Relaxed structures from a DFT study of P on W's site at the 1/2⟨111⟩ screw dislocation in W (Im-3m)

They can include metastable forms and reference structures, such as a clean host or a free molecule. Learned potentials proposed many of the starting structures, and made any amorphous part.

The defect in the dipole's cell (PW692), relaxed in PBEsol with the first 510 atoms held:
693
Lattice="27.0911 -24.573 1.3645 27.0911 24.573 -1.3645 0 0 8.1959" pbc="T T T"
W 27.739 21.22 -1.048
W 14.846 12.286 -0.56
W 38.057 12.286 -0.622
W 18.725 10.058 -0.394
W 34.188 10.056 -0.444
W 18.725 14.513 -0.394
W 34.188 14.516 -0.444
W 18.73 5.598 -0.292
W 22.596 7.825 -0.271
W 30.321 7.82 -0.297
W 26.46 10.053 -0.285
W 22.595 12.285 -0.315
W 30.324 12.285 -0.341
W 26.46 14.517 -0.285
W 22.596 16.746 -0.27
W 30.321 16.75 -0.297
W 30.312 3.35 -0.165
W 26.457 5.587 -0.202
W 26.457 18.983 -0.201
W 30.312 21.222 -0.164
W 18.73 1.13 -0.056
W 9.648 3.382 -0.082
W 22.593 3.359 -0.137
W 26.447 1.117 -0.048
W 26.448 23.455 -0.047
W 9.663 7.834 0.073
W 18.719 -3.354 0.215
W 14.889 -1.138 0.218
W 13.558 5.616 0.33
W 13.552 10.061 0.293
W 4.501 -1.111 0.377
W 36.767 14.515 0.355
W 14.84 -5.6 0.491
W 8.349 1.134 0.536
W 17.436 7.83 0.506
W 32.897 7.823 0.546
W 17.432 12.285 0.46
W 32.9 12.285 0.502
W 32.897 16.749 0.546
W 38.052 -10.062 0.614
W 4.494 3.365 0.618
W 21.306 10.056 0.584
W 29.036 10.053 0.603
W 25.172 12.285 0.616
W 21.306 14.514 0.584
W 29.035 14.518 0.603
W 13.577 1.143 0.677
W 17.444 3.369 0.681
W 21.307 5.595 0.679
W 29.031 5.586 0.688
W 25.172 7.822 0.658
W 25.172 16.748 0.659
W 29.031 18.985 0.689
W 10.966 -7.831 0.756
W 10.956 -3.378 0.835
W 25.167 3.355 0.781
W 25.166 21.217 0.783
W 21.302 1.125 0.865
W 29.02 1.113 0.852
W 8.365 5.604 0.854
W 7.092 -5.594 1.009
W 29.011 -3.359 1.044
W 17.446 -1.116 1.026
W 25.157 -1.118 0.955
W 25.147 -18.984 1.107
W 25.147 -5.588 1.108
W 21.292 -3.351 1.072
W 12.257 3.415 1.137
W 12.257 7.837 1.137
W 32.874 -18.973 1.198
W 29.008 -16.746 1.177
W 25.144 -14.517 1.191
W 21.28 -12.286 1.248
W 29.009 -12.286 1.222
W 25.144 -10.054 1.192
W 21.283 -7.821 1.204
W 29.009 -7.825 1.177
W 32.874 -5.599 1.199
W 7.067 -1.116 1.246
W 32.879 -14.514 1.3
W 32.879 -10.059 1.301
W 17.422 -5.593 1.263
W 16.141 10.059 1.327
W 35.477 12.286 1.317
W 16.141 14.512 1.328
W 17.416 -10.056 1.35
W 13.556 -3.378 1.437
W 3.211 1.126 1.408
W 16.149 5.603 1.419
W 35.476 16.746 1.351
W 13.547 -12.287 1.528
W 36.758 -12.287 1.467
W 13.547 -7.831 1.515
W 20.017 7.828 1.501
W 23.884 10.054 1.53
W 31.611 10.053 1.461
W 20.015 12.285 1.454
W 27.748 12.285 1.518
W 23.884 14.516 1.531
W 31.611 14.518 1.461
W 10.935 1.141 1.594
W 7.069 3.37 1.591
W 23.882 5.591 1.617
W 31.605 5.588 1.551
W 27.747 7.82 1.56
W 27.747 16.75 1.561
W 23.882 18.98 1.618
W 31.605 18.983 1.552
W 40.643 -10.062 1.658
W 16.163 1.133 1.737
W 20.019 3.365 1.655
W 27.739 3.351 1.683
W 27.739 21.22 1.684
W 9.673 -5.6 1.781
W 23.876 1.121 1.778
W 27.728 -23.452 1.859
W 20.012 -1.111 1.896
W 27.729 -1.121 1.861
W 10.956 5.617 1.943
W 27.721 -18.98 2.021
W 27.722 -5.591 2.021
W 23.865 -3.352 1.955
W 31.585 -3.365 1.984
W 23.857 -16.751 2.078
W 31.587 -16.744 2.137
W 27.72 -14.516 2.108
W 23.856 -12.286 2.12
W 27.72 -10.055 2.108
W 23.857 -7.821 2.079
W 31.587 -7.828 2.138
W 19.999 -5.588 2.088
W 5.793 -3.355 2.058
W 16.145 -3.365 2.138
W 9.624 -1.138 2.056
W 38.057 12.286 2.11
W 31.589 -12.286 2.185
W 19.993 -10.054 2.177
W 1.929 -1.114 2.218
W 14.85 7.834 2.201
W 14.846 12.286 2.172
W 35.463 -14.513 2.311
W 16.127 -12.286 2.321
W 35.463 -10.06 2.311
W 16.128 -7.826 2.288
W 5.783 1.13 2.329
W 18.725 10.058 2.338
W 34.188 10.056 2.288
W 18.725 14.513 2.338
W 34.188 14.516 2.288
W 14.865 3.382 2.354
W 18.73 5.598 2.44
W 30.321 7.82 2.435
W 26.46 10.053 2.447
W 22.595 12.285 2.417
W 30.324 12.285 2.391
W 26.46 14.517 2.447
W 30.321 16.75 2.435
W 39.348 -12.287 2.501
W 12.256 -10.059 2.502
W 12.257 -5.603 2.502
W 12.258 -1.144 2.499
W 26.457 5.587 2.53
W 22.596 7.825 2.461
W 22.596 16.746 2.462
W 26.457 18.983 2.531
W 9.648 3.382 2.65
W 22.593 3.359 2.595
W 30.312 3.35 2.567
W 30.312 21.222 2.568
W 18.73 1.13 2.676
W 26.447 1.117 2.684
W 26.448 23.455 2.685
W 22.584 -1.114 2.787
W 30.302 -1.126 2.774
W 9.663 7.834 2.805
W 26.437 -21.217 2.856
W 8.368 -3.366 2.867
W 18.719 -3.354 2.947
W 26.438 -3.355 2.857
W 30.297 -18.976 2.959
W 26.432 -16.749 2.979
W 22.568 -14.518 3.035
W 26.432 -12.285 3.023
W 22.568 -10.053 3.035
W 26.432 -7.823 2.98
W 22.573 -5.587 2.95
W 30.297 -5.596 2.959
W 14.889 -1.138 2.95
W 13.552 10.061 3.025
W 34.168 -16.743 3.132
W 30.298 -14.515 3.054
W 18.704 -12.286 3.137
W 30.298 -10.057 3.055
W 18.707 -7.823 3.093
W 34.168 -7.831 3.133
W 4.501 -1.111 3.109
W 13.558 5.616 3.062
W 36.767 14.515 3.087
W 34.172 -12.286 3.178
W 14.84 -5.6 3.223
W 17.436 7.83 3.238
W 17.432 12.285 3.192
W 32.9 12.285 3.234
W 38.052 -14.512 3.345
W 14.837 -10.058 3.283
W 38.052 -10.062 3.346
W 8.349 1.134 3.268
W 32.897 7.823 3.278
W 21.306 10.056 3.316
W 29.036 10.053 3.335
W 25.172 12.285 3.348
W 21.306 14.514 3.316
W 29.035 14.518 3.335
W 32.897 16.749 3.278
W 13.577 1.143 3.409
W 4.494 3.365 3.35
W 17.444 3.369 3.413
W 21.307 5.595 3.411
W 29.031 5.586 3.42
W 25.172 7.822 3.39
W 25.172 16.748 3.391
W 29.031 18.985 3.421
W 10.966 -7.831 3.488
W 25.167 3.355 3.513
W 25.166 21.217 3.515
W 10.956 -3.378 3.567
W 21.302 1.125 3.597
W 29.02 1.113 3.584
W 8.365 5.604 3.586
W 7.092 -5.594 3.741
W 25.157 -1.118 3.687
W 29.011 -21.213 3.774
W 25.147 -18.984 3.839
W 25.147 -5.588 3.84
W 21.292 -3.351 3.804
W 29.011 -3.359 3.776
W 17.446 -1.116 3.758
W 32.874 -18.973 3.93
W 29.008 -16.746 3.909
W 25.144 -14.517 3.923
W 25.144 -10.054 3.924
W 21.283 -7.821 3.936
W 29.009 -7.825 3.909
W 32.874 -5.599 3.931
W 12.257 3.415 3.869
W 12.257 7.837 3.869
W 32.879 -14.514 4.032
W 21.28 -12.286 3.98
W 29.009 -12.286 3.954
W 32.879 -10.059 4.033
W 17.422 -5.593 3.995
W 7.067 -1.116 3.978
W 35.477 12.286 4.049
W 17.416 -10.056 4.082
W 3.211 1.126 4.14
W 16.141 10.059 4.059
W 16.141 14.512 4.06
W 35.476 16.746 4.083
W 36.758 -12.287 4.199
W 13.547 -7.831 4.247
W 13.556 -3.378 4.169
W 16.149 5.603 4.151
W 20.017 7.828 4.233
W 31.611 10.053 4.193
W 20.015 12.285 4.186
W 31.611 14.518 4.193
W 13.547 -12.287 4.26
W 10.935 1.141 4.326
W 7.069 3.37 4.323
W 23.882 5.591 4.349
W 31.605 5.588 4.283
W 27.747 7.82 4.292
W 23.884 10.054 4.262
W 27.748 12.285 4.25
W 23.884 14.516 4.263
W 27.747 16.75 4.293
W 31.605 18.983 4.283
W 40.643 -10.062 4.39
W 20.019 3.365 4.387
W 27.739 3.351 4.415
W 23.882 18.98 4.35
W 27.739 21.22 4.416
W 9.673 -5.6 4.513
W 16.163 1.133 4.469
W 23.876 1.121 4.51
W 27.728 -23.452 4.591
W 20.012 -1.111 4.628
W 27.729 -1.121 4.593
W 23.865 -3.352 4.687
W 31.585 -3.365 4.716
W 10.956 5.617 4.675
W 27.721 -18.98 4.753
W 23.857 -16.751 4.81
W 27.72 -14.516 4.84
W 27.72 -10.055 4.84
W 23.857 -7.821 4.811
W 19.999 -5.588 4.82
W 27.722 -5.591 4.753
W 5.793 -3.355 4.79
W 9.624 -1.138 4.788
W 38.057 12.286 4.842
W 31.587 -16.744 4.869
W 23.856 -12.286 4.852
W 31.589 -12.286 4.917
W 19.993 -10.054 4.909
W 31.587 -7.828 4.87
W 16.145 -3.365 4.87
W 14.85 7.834 4.933
W 14.846 12.286 4.904
W 35.463 -14.513 5.043
W 35.463 -10.06 5.043
W 16.128 -7.827 5.02
W 1.929 -1.114 4.95
W 34.188 10.056 5.02
W 34.188 14.516 5.02
W 16.127 -12.286 5.053
W 5.783 1.13 5.061
W 14.865 3.382 5.086
W 18.725 10.058 5.07
W 22.595 12.285 5.149
W 30.324 12.285 5.123
W 18.725 14.513 5.07
W 39.348 -12.287 5.233
W 12.256 -10.059 5.234
W 12.257 -5.603 5.234
W 12.258 -1.144 5.231
W 18.73 5.598 5.172
W 22.596 7.825 5.193
W 30.321 7.82 5.167
W 26.46 10.053 5.179
W 26.46 14.517 5.179
W 22.596 16.746 5.194
W 30.321 16.75 5.167
W 22.593 3.359 5.327
W 30.312 3.35 5.299
W 26.457 5.587 5.262
W 26.457 18.983 5.263
W 30.312 21.222 5.3
W 18.73 1.13 5.408
W 26.447 1.117 5.416
W 9.648 3.382 5.382
W 26.448 23.455 5.417
W 22.584 -1.114 5.519
W 30.302 -1.126 5.506
W 9.663 7.834 5.537
W 26.437 -21.217 5.588
W 8.368 -3.366 5.599
W 26.438 -3.355 5.589
W 30.297 -18.976 5.691
W 26.432 -16.749 5.711
W 26.432 -7.823 5.712
W 22.573 -5.587 5.682
W 30.297 -5.596 5.691
W 18.719 -3.354 5.679
W 14.889 -1.138 5.682
W 22.568 -14.518 5.767
W 30.298 -14.515 5.786
W 26.432 -12.285 5.755
W 22.568 -10.053 5.767
W 30.298 -10.057 5.786
W 18.707 -7.823 5.825
W 4.501 -1.111 5.841
W 13.558 5.616 5.794
W 13.552 10.061 5.757
W 36.767 14.515 5.819
W 34.168 -16.743 5.864
W 18.704 -12.286 5.869
W 34.172 -12.286 5.91
W 34.168 -7.831 5.865
W 17.432 12.285 5.924
W 14.837 -10.058 6.015
W 14.84 -5.6 5.955
W 8.349 1.134 6
W 17.436 7.83 5.97
W 32.897 7.823 6.01
W 21.306 10.056 6.048
W 32.9 12.285 5.966
W 21.306 14.514 6.048
W 32.897 16.749 6.01
W 38.052 -14.512 6.077
W 38.052 -10.062 6.078
W 13.577 1.143 6.141
W 4.494 3.365 6.082
W 17.444 3.369 6.145
W 21.307 5.595 6.143
W 25.172 7.822 6.122
W 29.036 10.053 6.067
W 25.172 12.285 6.08
W 29.035 14.518 6.067
W 25.172 16.748 6.123
W 10.966 -7.831 6.22
W 25.167 3.355 6.245
W 29.031 5.586 6.152
W 29.031 18.985 6.153
W 25.166 21.217 6.247
W 10.956 -3.378 6.299
W 21.302 1.125 6.329
W 29.02 1.113 6.316
W 8.365 5.604 6.318
W 25.157 -1.118 6.419
W 29.011 -21.213 6.506
W 7.092 -5.594 6.473
W 21.292 -3.351 6.536
W 29.011 -3.359 6.508
W 17.446 -1.116 6.49
W 25.147 -18.984 6.571
W 29.008 -16.746 6.641
W 29.009 -7.825 6.641
W 25.147 -5.588 6.572
W 12.257 3.415 6.601
W 12.257 7.837 6.601
W 32.874 -18.973 6.662
W 25.144 -14.517 6.655
W 21.28 -12.286 6.712
W 29.009 -12.286 6.686
W 25.144 -10.054 6.655
W 21.283 -7.821 6.668
W 17.422 -5.593 6.727
W 32.874 -5.599 6.663
W 7.067 -1.116 6.71
W 32.879 -14.514 6.764
W 17.416 -10.056 6.814
W 32.879 -10.059 6.765
W 16.141 10.059 6.791
W 35.477 12.286 6.781
W 16.141 14.512 6.792
W 35.476 16.746 6.815
W 36.758 -12.287 6.931
W 13.556 -3.378 6.901
W 3.211 1.126 6.872
W 16.149 5.603 6.883
W 31.611 10.053 6.925
W 20.015 12.285 6.918
W 31.611 14.518 6.926
W 13.547 -12.287 6.992
W 13.547 -7.831 6.979
W 31.605 5.588 7.015
W 20.017 7.828 6.965
W 27.747 7.82 7.024
W 23.884 10.054 6.994
W 27.748 12.285 6.982
W 23.884 14.516 6.995
W 27.747 16.75 7.025
W 31.605 18.983 7.016
W 40.643 -10.062 7.122
W 10.935 1.141 7.058
W 7.069 3.37 7.055
W 20.019 3.365 7.119
W 27.739 3.351 7.147
W 23.882 5.591 7.081
W 23.882 18.98 7.082
W 9.673 -5.6 7.245
W 16.163 1.133 7.201
W 23.876 1.121 7.242
W 27.728 -23.452 7.323
W 27.729 -1.121 7.325
W 23.865 -3.352 7.419
W 31.585 -3.365 7.448
W 20.012 -1.111 7.36
W 10.956 5.617 7.407
W 27.721 -18.98 7.485
W 23.857 -16.751 7.542
W 23.857 -7.821 7.543
W 27.722 -5.591 7.485
W 5.793 -3.355 7.522
W 9.624 -1.138 7.52
W 31.587 -16.744 7.601
W 27.72 -14.516 7.572
W 23.856 -12.286 7.584
W 31.589 -12.286 7.649
W 19.993 -10.054 7.641
W 27.72 -10.055 7.572
W 31.587 -7.828 7.602
W 19.999 -5.588 7.552
W 16.145 -3.365 7.602
W 1.929 -1.114 7.682
W 14.85 7.834 7.665
W 35.463 -14.513 7.775
W 16.127 -12.286 7.785
W 35.463 -10.06 7.775
W 16.128 -7.827 7.752
W 5.783 1.13 7.793
W 14.865 3.382 7.819
W 39.348 -12.287 7.966
W 12.256 -10.059 7.966
W 12.257 -5.603 7.966
W 12.258 -1.144 7.963
W 30.302 -1.126 8.238
W 26.437 -21.217 8.32
W 8.368 -3.366 8.331
W 26.438 -3.355 8.321
W 22.584 -1.114 8.251
W 30.297 -18.976 8.423
W 26.432 -16.749 8.443
W 26.432 -7.823 8.444
W 22.573 -5.587 8.414
W 30.297 -5.596 8.423
W 22.568 -14.518 8.499
W 30.298 -14.515 8.518
W 26.432 -12.285 8.487
W 22.568 -10.053 8.499
W 30.298 -10.057 8.519
W 34.168 -16.743 8.596
W 18.704 -12.286 8.601
W 34.172 -12.286 8.642
W 18.707 -7.823 8.557
W 34.168 -7.831 8.597
W 14.837 -10.058 8.748
W 38.052 -14.512 8.809
W 29.011 -21.213 9.238
W 44.513 5.594 -0.097
W 40.644 3.386 0.112
W 34.162 -3.369 0.226
W 38.038 -1.141 0.233
W 40.638 7.827 0.162
W 47.106 -3.363 0.276
W 43.233 -1.102 0.322
W 50.964 -1.122 0.409
W 36.767 5.594 0.432
W 36.767 10.056 0.36
W 47.096 1.115 0.519
W 38.049 -5.608 0.569
W 36.706 1.128 0.714
W 32.885 3.352 0.698
W 47.09 5.588 0.724
W 21.306 18.977 0.673
W 41.94 -7.831 0.827
W 43.228 3.394 0.814
W 43.218 7.824 0.933
W 41.952 -3.375 0.957
W 32.876 -1.131 0.967
W 45.817 -5.594 1.06
W 39.347 10.056 1.144
W 21.282 -16.752 1.205
W 49.681 -3.359 1.224
W 39.351 5.589 1.16
W 36.743 -3.378 1.278
W 45.811 -1.121 1.285
W 39.284 1.15 1.267
W 17.415 -14.518 1.353
W 36.755 -7.832 1.435
W 49.671 1.113 1.416
W 35.477 7.823 1.358
W 41.964 1.15 1.539
W 35.457 3.362 1.517
W 20.016 16.745 1.497
W 45.81 3.355 1.58
W 40.646 -5.61 1.68
W 31.594 1.11 1.747
W 44.526 -7.829 1.863
W 35.439 -1.137 1.911
W 40.655 -1.142 1.943
W 41.927 5.606 1.884
W 41.928 10.054 1.925
W 23.863 -21.222 1.953
W 44.524 -3.354 2.014
W 38.058 7.826 2.139
W 19.992 -14.519 2.178
W 35.456 -5.602 2.217
W 48.386 -1.124 2.218
W 38.034 3.379 2.242
W 52.246 1.117 2.32
W 44.522 1.116 2.358
W 48.38 3.348 2.435
W 34.183 5.591 2.385
W 39.347 -7.836 2.497
W 39.346 -3.407 2.485
W 34.159 1.112 2.624
W 44.506 5.584 2.639
W 43.239 -5.6 2.766
W 40.644 3.364 2.838
W 40.636 7.821 2.896
W 22.572 -18.986 2.95
W 34.162 -3.369 2.96
W 47.101 -3.362 3.008
W 38.017 -1.148 2.965
W 18.704 -16.752 3.097
W 43.242 -1.129 3.065
W 50.966 -1.122 3.141
W 36.768 10.055 3.092
W 36.769 5.596 3.168
W 38.044 -5.614 3.301
W 47.09 1.11 3.251
W 36.717 1.132 3.445
W 32.887 3.353 3.431
W 21.305 18.977 3.406
W 43.23 3.354 3.528
W 47.085 5.588 3.457
W 41.941 -7.834 3.559
W 41.951 -3.394 3.681
W 32.876 -1.131 3.701
W 43.218 7.82 3.668
W 45.818 -5.598 3.791
W 21.282 -16.752 3.936
W 39.356 5.585 3.902
W 39.348 10.056 3.876
W 36.737 -3.382 4.014
W 49.681 -3.359 3.955
W 45.82 -1.137 4.015
W 39.335 1.133 3.965
W 17.415 -14.517 4.085
W 49.671 1.113 4.148
W 35.477 7.823 4.091
W 36.754 -7.833 4.168
W 20.016 16.744 4.23
W 41.977 1.108 4.302
W 35.464 3.359 4.252
W 45.813 3.353 4.308
W 40.646 -5.617 4.414
W 31.596 1.11 4.479
W 44.526 -7.829 4.596
W 40.637 -1.205 4.636
W 35.447 -1.133 4.646
W 41.933 5.586 4.612
W 23.864 -21.221 4.685
W 41.928 10.054 4.656
W 44.525 -3.363 4.752
W 19.992 -14.519 4.911
W 38.06 7.824 4.869
W 35.456 -5.602 4.95
W 48.39 -1.125 4.952
W 38.056 3.368 4.968
W 44.557 1.103 5.074
W 52.246 1.117 5.052
W 34.185 5.589 5.117
W 39.347 -7.837 5.23
W 39.334 -3.419 5.217
W 48.381 3.351 5.167
W 34.169 1.113 5.356
W 44.51 5.582 5.372
W 43.236 -5.601 5.501
W 40.67 3.342 5.589
W 40.638 7.826 5.628
W 22.572 -18.986 5.681
W 34.162 -3.369 5.693
W 47.106 -3.363 5.741
W 38.038 -1.129 5.7
W 18.704 -16.752 5.829
W 43.253 -1.131 5.794
W 36.768 10.054 5.824
W 50.964 -1.122 5.873
W 36.768 5.593 5.9
W 38.046 -5.615 6.038
W 47.103 1.111 5.986
W 21.305 18.977 6.138
W 36.76 1.132 6.182
W 32.888 3.351 6.163
W 47.087 5.587 6.188
W 41.939 -7.832 6.292
W 43.227 3.322 6.26
W 41.946 -3.374 6.419
W 32.878 -1.131 6.431
W 43.216 7.819 6.397
W 45.817 -5.594 6.523
W 39.353 5.597 6.621
W 39.348 10.056 6.607
W 21.281 -16.752 6.669
W 36.744 -3.374 6.745
W 49.681 -3.359 6.688
W 39.466 1.139 6.683
W 17.415 -14.518 6.818
W 45.817 -1.127 6.752
W 35.477 7.823 6.823
W 36.754 -7.833 6.9
P 42.121 1.085 6.937
W 49.67 1.113 6.881
W 35.467 3.356 6.981
W 45.803 3.351 7.044
W 20.016 16.745 6.961
W 40.645 -5.608 7.147
W 31.594 1.11 7.21
W 44.525 -7.829 7.327
W 41.931 5.594 7.342
W 23.864 -21.221 7.417
W 35.45 -1.133 7.374
W 40.71 -1.078 7.419
W 41.928 10.055 7.388
W 44.529 -3.36 7.487
W 19.992 -14.519 7.643
W 38.06 7.823 7.603
W 35.456 -5.6 7.682
W 48.386 -1.125 7.685
W 38.053 3.361 7.7
W 44.498 1.126 7.824
W 52.247 1.117 7.784
W 34.185 5.588 7.848
W 39.36 -3.385 7.945
W 48.379 3.35 7.899
W 39.347 -7.835 7.961
W 34.16 1.114 8.082
W 43.237 -5.6 8.23
W 22.571 -18.987 8.414
W 18.704 -16.753 8.56
